Relaxed surfaces of AgBi3O6 (P21/c)

Miller indices refer to the conventional cell with roughly a = 5.8 Å, b = 6.4 Å, c = 9.6 Å, beta = 124.1°. A slab's termination, or an adsorbate's site, needn't be the most stable one. Unless it was free, the lattice is the bulk crystal's, which may come from another functional.

A (011) slab (12 Ag, 36 Bi and 72 O atoms), relaxed in r2SCAN with the first 48 atoms held:
120
Lattice="10.2459 0 0 0.4437 11.5853 0 0 0 29.4512" pbc="T T F"
O 1.809 4.788 11.562
O 2.031 10.58 11.562
Ag 2.998 2.59 12.227
Ag 8.232 5.486 12.227
Ag 3.22 8.382 12.227
Ag 8.453 11.278 12.227
O 4.186 0.392 12.893
O 4.408 6.184 12.893
O 1.074 1.647 13.181
O 1.296 7.44 13.181
Bi 6.392 2.492 13.274
Bi 6.614 8.284 13.274
O 8.465 1.828 13.613
O 8.687 7.621 13.613
O 9.945 4.397 13.745
Bi 1.707 5.376 13.682
O 10.167 10.19 13.745
Bi 1.929 11.168 13.682
O 6.853 4.523 13.861
O 7.075 10.316 13.861
O 4.137 3.569 14.269
O 4.359 9.362 14.269
Bi 10.123 2.513 14.726
Bi 5.111 5.409 14.726
Bi 10.345 8.305 14.726
Bi 5.333 11.202 14.726
O 5.863 1.457 15.183
O 6.085 7.249 15.183
O 3.147 0.503 15.59
O 3.369 6.295 15.59
O 0.055 0.628 15.706
O 0.277 6.421 15.706
O 1.535 3.197 15.838
Bi 8.515 5.443 15.769
O 1.757 8.99 15.838
Bi 8.737 11.235 15.769
Bi 3.608 2.534 16.177
Bi 3.83 8.327 16.177
O 8.926 3.378 16.27
O 9.148 9.171 16.27
O 5.814 4.634 16.559
O 6.036 10.427 16.559
Ag 7.003 2.436 17.224
Ag 1.991 5.332 17.224
Ag 7.224 8.229 17.224
Ag 2.212 11.125 17.224
O 8.191 0.238 17.89
O 8.413 6.031 17.89
Ag 4.121 5.568 7.539
Ag 9.335 2.003 7.79
O 1.673 6.307 7.789
O 0.867 0.765 7.909
O 7.222 1.657 8.029
O 7.349 7.436 8.044
Bi 2.501 8.396 8.285
Bi 2.509 2.434 8.356
O 5.906 4.476 8.621
O 4.47 7.56 8.701
Bi 7.896 5.533 8.848
O 6.055 10.314 8.788
O 4.404 1.617 8.991
Bi 8.053 11.186 8.963
O 0.265 3.728 9.137
O 3.196 10.428 9.097
O 0.414 9.583 9.195
O 3.073 4.349 9.258
Bi 6.163 2.604 9.544
Bi 6.258 8.354 9.507
Bi 1.308 5.5 9.638
Bi 1.428 11.351 9.719
O 9.651 6.398 10.242
O 1.979 7.522 10.213
O 1.873 1.682 10.272
O 9.41 0.641 10.46
O 6.564 0.671 10.544
O 7.899 3.449 10.481
O 6.736 6.389 10.518
O 8.034 9.216 10.451
Bi 4.76 11.233 10.576
Bi 4.585 5.455 10.799
Bi 10.106 8.434 10.998
Bi 9.925 2.7 11.07
O 5.191 9.077 11.172
O 5.124 3.44 11.255
O 4.984 1.552 18.239
O 5.249 7.563 18.277
Bi 0.374 8.179 18.327
Bi 0.089 2.35 18.41
Bi 5.953 11.094 18.645
O 2.412 7.558 18.756
O 3.485 4.284 18.896
Bi 5.671 5.423 18.876
O 0.662 4.408 19.001
O 0.803 10.232 19.003
O 3.781 10.292 18.969
O 2.213 1.532 19.08
O 8.304 3.29 19.142
O 8.298 9.156 19.232
Bi 9.059 5.307 19.728
Bi 9.204 11.054 19.783
Bi 4.034 2.449 19.946
Bi 4.077 8.261 19.907
O 10.026 7.127 20.234
O 9.784 1.247 20.27
O 7.252 6.259 20.308
O 7.029 0.465 20.42
O 5.825 3.375 20.455
Bi 2.587 11.337 20.504
Bi 2.365 5.184 20.559
O 4.31 6.281 20.577
O 5.849 9.032 20.786
O 4.095 0.625 20.96
Bi 7.785 2.577 21.123
Bi 7.831 8.206 21.119
O 2.934 3.373 21.425
O 3.004 9.148 21.416
O 9.137 4.347 21.496
O 9.32 10.071 21.607
Ag 0.903 8.948 21.697
Ag 6.144 10.958 21.952

A (011) slab (12 Ag, 36 Bi and 72 O atoms), relaxed in r2SCAN with the first 48 atoms held:
120
Lattice="11.5774 0 0 -5.4124 10.2529 0 0 0 29.4512" pbc="T T F"
O -0.829 5.05 11.562
O -3.535 10.177 11.562
Ag 1.3 3.742 12.227
Ag 7.089 3.742 12.227
Ag -1.406 8.868 12.227
Ag 4.382 8.868 12.227
O 3.429 2.434 12.893
O 0.722 7.56 12.893
O 0.106 1.964 13.181
O -2.601 7.09 13.181
Bi 6.994 0.229 13.274
Bi 4.288 5.356 13.274
O 9.121 0.692 13.613
O 6.415 5.818 13.613
Bi 1.494 0.382 13.682
O 9.117 3.657 13.745
Bi -1.212 5.508 13.682
O 6.411 8.783 13.745
O 6.377 2.218 13.861
O 3.67 7.345 13.861
O 4.502 0.033 14.269
O 1.796 5.16 14.269
Bi 4.425 2.114 14.726
Bi 10.214 2.114 14.726
Bi 1.719 7.241 14.726
Bi 7.508 7.241 14.726
O 4.348 4.195 15.183
O 1.642 9.321 15.183
O 2.474 2.01 15.59
O -0.233 7.137 15.59
O -0.267 0.572 15.706
O -2.973 5.698 15.706
O -0.271 3.536 15.838
Bi 7.356 3.847 15.769
O -2.977 8.663 15.838
Bi 4.649 8.973 15.769
Bi 1.856 3.999 16.177
Bi -0.85 9.126 16.177
O 8.745 2.265 16.27
O 6.038 7.391 16.27
O 5.421 1.795 16.559
O 2.715 6.921 16.559
Ag 1.762 0.487 17.224
Ag 7.55 0.487 17.224
Ag -0.945 5.613 17.224
Ag 4.844 5.613 17.224
O 6.973 4.305 17.89
O 4.267 9.431 17.89
Ag 0.78 6.877 7.549
Ag 9.736 1.319 7.825
O -1.668 6.316 7.797
O 0.332 1.071 7.913
O 5.414 5.064 8.045
O 2.675 10.184 8.037
Bi 0.962 3.334 8.342
Bi -1.995 8.546 8.29
O 2.903 6.795 8.516
O 0.129 8.818 8.699
O 5.532 1.761 8.861
Bi 6.743 3.661 8.871
Bi 4.127 8.583 8.914
O 3.005 3.577 8.967
O 2.969 0.396 9.1
O -1.688 3.336 9.162
O 0.49 5.261 9.249
O -4.397 8.518 9.182
Bi 6.689 0.148 9.535
Bi 4.006 5.316 9.523
Bi -1.608 5.394 9.631
Bi 0.968 0.3 9.722
O 7.884 5.275 10.226
O -2.032 7.511 10.216
O 0.799 2.387 10.261
O 5.037 7.007 10.393
O 10.526 0.106 10.469
O 2.599 8.833 10.481
O 7.822 1.638 10.628
Bi 3.947 1.849 10.56
O 5.38 3.951 10.558
Bi 1.193 7.017 10.812
Bi 7.306 7.27 10.99
Bi 9.893 2.128 11.1
O 5.366 0.185 11.18
O 2.697 5.553 11.229
O 0.741 8.929 18.223
O 3.484 4.043 18.272
Bi -1.043 2.1 18.351
Bi 7.709 7.211 18.462
Bi 2.244 7.464 18.639
O 1.028 2.59 18.824
O 3.47 0.278 18.893
Bi 4.903 2.38 18.891
O -1.675 4.122 18.982
O 0.839 5.649 18.97
O -1.599 7.475 19.058
O 8.051 1.842 19.19
O 5.469 6.97 19.236
O -4.446 9.206 19.226
Bi 7.882 3.929 19.729
Bi 5.046 9.087 19.82
Bi 2.161 4.08 19.916
Bi -0.569 9.165 19.928
O 2.948 9.221 20.202
O 10.538 0.892 20.29
O 7.835 5.963 20.269
O 5.881 3.833 20.351
O 5.845 0.651 20.484
Bi -0.689 5.899 20.537
Bi 2.107 0.567 20.58
O 3.318 2.467 20.591
O 3.309 5.663 20.752
O 0.535 7.687 20.935
Bi 7.888 0.894 21.109
Bi 5.432 5.936 21.161
O 0.762 4.297 21.415
O -1.976 9.417 21.406
O 8.518 3.157 21.538
Ag -0.886 2.909 21.627
O 5.106 8.165 21.654
Ag 2.658 7.604 21.902

A (011) slab (6 Ag, 18 Bi and 36 O atoms), relaxed in r2SCAN with the first 23 atoms held:
60
Lattice="5.7969 0 0 -0.3921 10.2384 0 0 0 28.7857" pbc="T T F"
O 0.944 1.625 11.562
Ag 3.095 2.896 12.227
Ag 0 8.016 12.227
O 5.245 4.168 12.893
O 4.11 1.01 13.181
Bi 3.062 6.292 13.274
O 3.646 8.389 13.613
Bi 0.36 1.5 13.682
O 1.022 9.769 13.745
O 1.015 6.675 13.861
O 2.072 3.997 14.269
Bi 0.196 4.9 14.726
Bi 2.898 10.019 14.726
O 4.117 5.803 15.183
O 5.174 3.126 15.59
O 5.167 0.031 15.706
O 2.543 1.411 15.838
Bi 0.032 8.301 15.769
Bi 3.127 3.509 16.177
O 2.079 8.791 16.27
O 0.944 5.632 16.559
Ag 0.392 1.785 17.224
Ag 3.095 6.904 17.224
Ag 0.052 4.363 7.62
Ag 3.859 9.008 7.627
O 5.04 0.715 7.852
O 4.277 6.95 7.912
Bi 3.103 2.025 8.239
O 1.431 5.958 8.216
O 3.849 4.035 8.489
O 1.1 2.7 8.969
Bi 0.366 7.636 8.995
O 2.027 -0.001 9.211
Bi 3.191 5.866 9.389
Bi 0.191 0.949 9.704
O 3.999 1.686 10.192
O 2.287 7.647 10.434
O 5.247 6.32 10.493
O 4.842 9.36 10.538
Bi 0.229 4.196 10.881
O 2.26 4.755 11.133
Bi 2.774 9.734 11.144
O 5.187 8.462 17.802
O 3.957 4.892 18.142
Bi 3.445 0.03 18.43
O 4.129 2.096 18.808
O 1.319 3.246 18.87
Bi 0.258 5.388 18.928
O 1.356 0.46 19.131
O 2.106 8.006 19.094
Bi 0.148 8.774 19.729
Bi 3.252 3.777 19.822
O 5.004 6.941 20.131
O 4.104 9.65 20.261
O 2.183 5.52 20.402
Bi 0.519 2.108 20.582
O 5.172 4.119 20.577
Bi 2.93 7.527 21.042
O 2.428 2.657 21.319
O 1.123 8.748 21.5

A (10-3) slab (8 Ag, 24 Bi and 48 O atoms), relaxed in r2SCAN with the first 36 atoms held:
80
Lattice="6.4057 0 0 0 14.4032 0 0 0 28.0276" pbc="T T F"
O 1.888 12.967 11.538
Bi 0.261 1.167 11.569
Ag 0 4.824 11.603
Bi 6.144 8.481 11.637
Bi 0 12.026 11.603
O 4.518 11.084 11.668
O 2.767 2.026 12.052
O 5.484 13.819 12.295
O 2.281 5.443 12.518
O 5.97 2.832 12.761
O 1.315 8.177 13.146
Ag 3.203 0.034 13.21
Bi 3.464 3.692 13.244
Bi 3.203 7.236 13.21
Bi 2.941 10.78 13.176
O 5.091 6.295 13.275
O 0.436 11.64 13.659
O 4.124 9.029 13.902
O 0.922 0.653 14.125
O 3.639 12.446 14.369
Bi 0 2.446 14.817
O 1.888 3.388 14.753
Bi 0.261 5.991 14.783
Ag 0 9.648 14.817
O 4.518 1.505 14.882
Bi 6.144 13.305 14.851
O 2.767 6.85 15.266
O 5.484 4.24 15.51
O 2.281 10.267 15.733
O 5.97 7.656 15.976
Bi 2.941 1.201 16.391
Ag 3.203 4.858 16.425
Bi 3.203 12.06 16.425
O 1.315 13.001 16.36
Bi 3.464 8.516 16.459
O 5.091 11.119 16.489
O 1.282 1.527 8.096
O 1.081 5.111 8.293
Bi 0.016 7.073 8.289
O 1.744 8.57 8.356
O 1.891 13.053 8.384
Bi 6.39 3.227 8.491
O 4.13 6.895 8.547
Bi 0.854 10.591 8.564
Ag 3.663 8.85 8.828
Ag 0.401 14.278 8.845
O 3.068 10.788 8.942
O 5.597 9.092 9.245
O 5.946 12.563 9.569
O 5.387 1.177 9.679
Bi 3.098 2.175 9.918
Bi 3.392 12.655 9.902
O 4.137 4.003 10.046
Bi 2.83 5.852 9.973
O 1.082 3.178 10.274
O 0.398 6.844 10.396
O 0.97 10.34 10.779
O 3.695 7.586 11.228
O 0.492 2.097 16.8
O 4.173 13.746 17.248
O 3.601 2.838 17.631
O 4.284 6.504 17.754
O 0.934 5.679 17.981
Bi 6.033 3.83 18.055
Bi 6.301 7.507 18.11
Bi 0.189 11.43 18.126
O 2.184 8.505 18.348
O 2.743 11.523 18.459
O 2.394 0.59 18.783
O 6.271 13.298 19.086
Ag 0.46 0.832 19.199
Ag 3.604 9.807 19.183
O 0.927 2.787 19.481
Bi 3.187 6.455 19.537
Bi 4.057 13.495 19.464
O 5.094 11.033 19.643
O 4.947 1.113 19.672
Bi 3.219 2.609 19.739
O 4.284 4.571 19.735
O 4.485 8.155 19.932

A (010) slab (4 Ag, 12 Bi and 24 O atoms), relaxed in r2SCAN with the first 18 atoms held:
40
Lattice="5.7969 0 0 -0.3921 7.9869 0 0 0 27.8445" pbc="T T F"
O 1.022 0.419 11.399
O 3.717 1.925 11.885
Bi 5.437 5.993 12.059
Bi 2.898 0 12.321
Ag 2.702 3.993 12.321
Bi -0.032 1.994 12.582
O 1.687 6.062 12.757
O 4.382 7.568 13.242
O 4.853 4.569 13.636
O 2.151 0.576 14.209
O 1.68 3.575 14.602
O 4.782 2.068 15.088
Bi 2.67 5.987 15.262
Ag 0 0 15.524
Bi -0.196 3.993 15.524
Bi 2.735 2 15.785
O 0.623 5.918 15.96
O 3.725 4.412 16.445
O 4.472 5.033 7.694
O 1.699 3.769 8.231
O 4.776 2.099 8.768
Bi 2.698 5.868 8.785
Bi 5.593 4.056 9.047
Ag 5.705 0.054 9.31
Bi 2.784 2.321 9.564
O 0.553 5.957 9.667
O 3.551 4.289 10.133
O 3.324 7.275 10.489
O 0.558 3.364 10.932
O 3.261 7.358 16.912
O 0.621 3.282 17.355
O 0.849 0.295 17.711
O 3.648 1.963 18.177
Bi 5.486 6.314 18.28
Ag 2.61 4.048 18.535
Bi 2.891 0.063 18.798
Bi -0.004 1.874 19.06
O 1.681 6.093 19.077
O 4.401 7.763 19.614
O 1.769 1.04 20.15

A (100) slab (6 Ag, 18 Bi and 36 O atoms), relaxed in r2SCAN with the first 22 atoms held:
60
Lattice="6.4057 0 0 0 9.6438 0 0 0 28.8628" pbc="T T F"
Ag 3.203 1.573 12.031
Ag 0 6.395 12.031
O 0.922 0.654 12.643
O 2.281 5.475 12.643
Bi 0.261 3.206 13.175
Bi 2.941 8.028 13.175
O 5.091 4.713 13.49
O 4.518 9.535 13.49
O 2.767 2.717 14.031
O 0.436 7.539 14.031
Bi 3.203 4.771 14.431
Bi 0 9.592 14.431
O 5.97 2.002 14.832
O 3.639 6.824 14.832
O 1.888 0.007 15.373
O 1.315 4.828 15.373
Bi 3.464 1.513 15.688
Bi 6.144 6.335 15.688
O 4.124 4.066 16.22
O 5.484 8.888 16.22
Ag 0 3.146 16.832
Ag 3.203 7.968 16.832
Ag 2.956 4.123 7.744
O 0.809 4.261 7.804
O 2.54 8.748 7.903
Bi 2.735 1.19 8.334
Bi 0.483 6.674 8.608
O 4.527 2.953 8.663
O 5.264 8.097 8.913
O 0.712 1.256 9.173
O 2.777 5.978 9.268
Bi 6.404 3.338 9.463
Bi 3.36 7.96 9.647
O 5.987 5.387 10.043
O 3.511 0.414 10.139
O 1.275 7.966 10.362
O 1.819 3.361 10.598
Bi 6.185 0.09 10.77
Bi 3.445 4.697 10.938
O 5.576 2.501 11.307
O 4.153 7.325 11.485
O 0.95 7.038 17.378
O 2.374 2.219 17.556
Bi 0.242 0.022 17.925
Bi 2.982 4.629 18.092
O 5.022 1.358 18.265
O 4.478 6.397 18.501
O 0.308 4.306 18.724
O 2.784 8.976 18.82
Bi 0.157 6.403 19.216
Bi 3.201 1.382 19.4
O 5.98 8.385 19.594
O 3.915 3.463 19.69
O 2.062 6.266 19.95
O 1.325 1.766 20.2
Bi 3.686 7.689 20.255
Bi 5.938 3.529 20.528
O 5.743 5.615 20.959
O 4.012 0.458 21.059
Ag 6.159 0.596 21.119
